Relaxed surfaces of AlGa2P3ClH (C2/m)

Miller indices refer to the conventional cell with roughly a = 16.8 Å, b = 3.9 Å, c = 31.1 Å, beta = 107.6°. A slab's termination, or an adsorbate's site, needn't be the most stable one. Unless it was free, the lattice is the bulk crystal's, which may come from another functional.

A (001) slab (6 Al, 6 Cl, 12 Ga, 6 H and 18 P atoms), relaxed in r2SCAN+rVV10:
48
Lattice="3.8668 0 0 -1.9334 8.3823 0 0 0 42.4845" pbc="T T F"
Cl 1.933 0.981 6.918
Cl 0 4.18 8.234
H 1.933 6.272 8.452
Al 1.933 0.266 8.882
P 1.933 7.363 9.348
Al 0 3.322 10.165
P 1.933 2 10.516
Ga 1.933 6.395 11.478
P 0 5.076 11.779
Ga 1.933 1.117 12.679
P 1.933 8.184 13.033
Ga 0 4.194 13.936
P 1.933 2.876 14.274
Ga 1.933 7.299 15.189
P 0 5.976 15.503
Ga 1.933 1.973 16.426
P 0 0.669 16.797
Ga 0 5.111 17.659
P 1.933 3.803 17.937
Al 1.933 8.24 19.001
P 0 6.89 19.205
H 1.933 3.309 19.261
Cl 0 1.421 20.476
H 0 6.269 20.474
Cl 1.933 4.748 22.009
H 0 8.283 22.011
H 0 2.86 23.224
P 0 7.661 23.28
Al 1.933 6.312 23.484
P 0 2.367 24.548
Ga 1.933 1.059 24.826
P 1.933 5.5 25.687
Ga 0 4.196 26.059
P 1.933 0.193 26.982
Ga 1.933 7.253 27.295
P 0 3.293 28.21
Ga 1.933 1.976 28.548
P 1.933 6.367 29.452
Ga 0 5.053 29.805
P 1.933 1.094 30.705
Ga 1.933 8.157 31.006
P 0 4.169 31.969
Al 1.933 2.847 32.319
P 1.933 7.189 33.137
Al 0 5.903 33.602
H 1.933 8.28 34.033
Cl 1.933 1.99 34.25
Cl 0 5.189 35.567

A (001) slab (6 Al, 6 Cl, 12 Ga, 6 H and 18 P atoms), relaxed in r2SCAN+rVV10:
48
Lattice="3.8668 0 0 -1.9334 8.3823 0 0 0 42.1785" pbc="T T F"
H 0 0.943 6.94
Cl 0 5.851 6.983
P 0 0.378 8.238
H 1.933 3.985 8.198
Al 0 7.401 8.443
P 1.933 3.477 9.516
Ga 0 2.165 9.781
P 0 6.61 10.654
Ga 1.933 5.308 11.029
P 0 1.301 11.94
Ga 0 8.362 12.257
P 1.933 4.4 13.176
Ga 0 3.083 13.511
P 0 7.475 14.412
Ga 1.933 6.162 14.769
P 0 2.201 15.667
Ga 1.933 0.879 15.963
P 1.933 5.281 16.93
Al 0 3.957 17.286
P 0 8.306 18.101
Al 1.933 7.021 18.558
H 1.933 1.036 18.969
Cl 0 3.091 19.212
Cl 1.933 6.195 20.491
Cl 1.933 1.08 21.688
Cl 0 4.184 22.966
H 1.933 6.24 23.21
Al 1.933 0.255 23.621
P 1.933 7.352 24.077
Al 0 3.319 24.893
P 1.933 1.995 25.249
Ga 1.933 6.397 26.215
P 0 5.075 26.511
Ga 1.933 1.114 27.41
P 1.933 8.183 27.767
Ga 0 4.193 28.668
P 1.933 2.875 29.003
Ga 1.933 7.297 29.922
P 0 5.975 30.238
Ga 1.933 1.968 31.149
P 0 0.666 31.525
Ga 0 5.11 32.398
P 1.933 3.799 32.662
Al 1.933 8.257 33.736
P 0 6.897 33.941
H 1.933 3.291 33.98
Cl 0 1.425 35.195
H 0 6.333 35.239

A (001) slab (12 Al, 12 Cl, 24 Ga, 12 H and 36 P atoms), relaxed in r2SCAN+rVV10 with the first 52 atoms held:
96
Lattice="3.8668 0 0 -1.9334 8.3823 0 0 0 72.2331" pbc="T T F"
Cl 0 1.423 20.486
H 0 6.269 20.487
Cl 1.933 4.746 21.998
H 0 8.283 21.997
H 0 2.862 23.21
P 0 7.662 23.266
Al 1.933 6.311 23.471
P 0 2.368 24.532
Ga 1.933 1.06 24.811
P 1.933 5.5 25.673
Ga 0 4.196 26.045
P 1.933 0.194 26.967
Ga 1.933 7.254 27.278
P 0 3.292 28.196
Ga 1.933 1.976 28.535
P 1.933 6.366 29.433
Ga 0 5.053 29.79
P 1.933 1.094 30.692
Ga 1.933 8.153 30.986
P 0 4.174 31.952
Al 1.933 2.85 32.31
P 1.933 7.199 33.124
Al 0 5.913 33.581
H 1.933 8.312 33.992
Cl 1.933 1.984 34.236
Cl 0 5.088 35.514
Cl 1.933 8.357 36.719
Cl 1.933 3.079 37.997
H 0 5.133 38.241
Al 1.933 7.532 38.652
P 0 6.246 39.109
Al 1.933 2.213 39.923
P 0 0.889 40.281
Ga 0 5.292 41.247
P 1.933 3.969 41.541
Ga 0 0.01 42.443
P 0 7.079 42.8
Ga 1.933 3.087 43.698
P 0 1.77 44.037
Ga 0 6.192 44.955
P 1.933 4.869 45.266
Ga 0 0.867 46.188
P 0 7.946 46.56
Ga 1.933 4.003 47.422
P 0 2.695 47.701
Al 0 7.134 48.762
H 0 2.2 49.023
P 1.933 5.783 48.967
Cl 1.933 0.317 50.235
H 1.933 5.162 50.236
Cl 0 3.64 51.747
H 1.933 7.177 51.746
Cl 1.933 0.993 6.939
Cl 0 4.192 8.258
H 1.933 6.271 8.476
Al 1.933 0.271 8.901
P 1.933 7.367 9.367
Al 0 3.327 10.186
P 1.933 2.005 10.535
Ga 1.933 6.398 11.497
P 0 5.08 11.801
Ga 1.933 1.118 12.695
P 1.933 8.187 13.05
Ga 0 4.194 13.955
P 1.933 2.877 14.291
Ga 1.933 7.299 15.206
P 0 5.977 15.52
Ga 1.933 1.974 16.441
P 0 0.67 16.812
Ga 0 5.111 17.676
P 1.933 3.802 17.953
Al 1.933 8.241 19.014
P 0 6.891 19.219
H 1.933 3.307 19.276
H 1.933 1.756 52.957
P 1.933 6.555 53.014
Al 0 5.205 53.22
P 1.933 1.26 54.28
Ga 1.933 8.335 54.557
P 0 4.393 55.421
Ga 1.933 3.089 55.792
P 1.933 7.468 56.713
Ga 0 6.146 57.027
P 1.933 2.186 57.942
Ga 0 0.868 58.278
P 0 5.259 59.183
Ga 1.933 3.945 59.538
P 1.933 8.366 60.432
Ga 0 7.047 60.736
P 1.933 3.058 61.698
Al 0 1.736 62.047
P 0 6.078 62.866
Al 1.933 4.792 63.332
H 0 7.174 63.757
Cl 0 0.871 63.975
Cl 1.933 4.07 65.294
